Computed properties of AuAlSeTe (I212121)

AuAlSeTe was built from AgAlSeTe (I212121; itself a constructed crystal) by replacing Ag by Au.

Method
The geometry is from r2SCAN (our DFT code, 500 eV cutoff) under symmetry constraints. Single-point runs followed with the hybrid HSE06 (our DFT code). Values from PBEsol (our DFT code) and the machine-learned potential PET-MAD-S 1.6 follow a separate relaxation.

Computing times, on virtual CPUs of a shared Intel Xeon server
Method | k-points | One run
r2SCAN (our DFT code) | 5×5×5 | 2.7 min on 1 CPU
PBEsol (our DFT code) | 5×5×5 | 2.5 min on 1 CPU
r2SCAN+D4 (VASP) | 5×5×5 | not given
HSE06 (our DFT code) | 3×3×3 | 3.2 min on 1 CPU
DD-r2SCANH (our DFT code) | 3×3×3 | 2.4 min on 2 CPUs
PET-MAD-S 1.6 | n/a | under 1 s on 1 CPU
One run is the wall time to compute the 8-atom cell from scratch, at fixed geometry with those k-points, plus any analysis of its bands, orbitals and charges, which differs between methods. One run of DD-r2SCANH (our DFT code) leaves out the run for its permittivity.

A machine-learned potential finds that this structure, once disturbed, distorts and gains at least 32 meV per atom. Spin-orbit coupling is left out of the properties listed below, though the crystal holds Te.

Structure
{"space_group": "I212121 (No. 24)", "abc_angstrom": [6.093, 6.218, 11.531], "angles": [90, 90, 90], "sites": [["Al", "4c", 0, 0.25, 0.11], ["Se", "4b", 0.25, 0.0296, 0], ["Au", "4c", 0, 0.25, 0.6313], ["Te", "4a", 0.7744, 0, 0.25]]}

Al has 2 Se at 2.41 and 2 Te at 2.63 Å.

Properties
Property | r2SCAN | HSE06 | PBEsol | PET-MAD-S 1.6
Band gap (eV) | 0.72 | 1.18 | 0.07 | n/a
Formation energy (eV/atom) | −0.442 | n/a | −0.317 | −0.452
Volume per atom (Å³) | 27.30 | n/a | 26.62 | 27.29
Harmonic-mean electron mass (m_e) | 0.095 | n/a | n/a | n/a
Harmonic-mean hole mass (m_e) | 0.26 | n/a | n/a | n/a
Highest TO phonon at Γ (cm⁻¹) | 351 | n/a | 330 | 355

In r2SCAN the gap is direct; the valence edge is mainly Se p, Te p and Au d.

Stability
At 0 K, r2SCAN finds it unstable, with imaginary vibration at the zone centre (down to 36i cm⁻¹).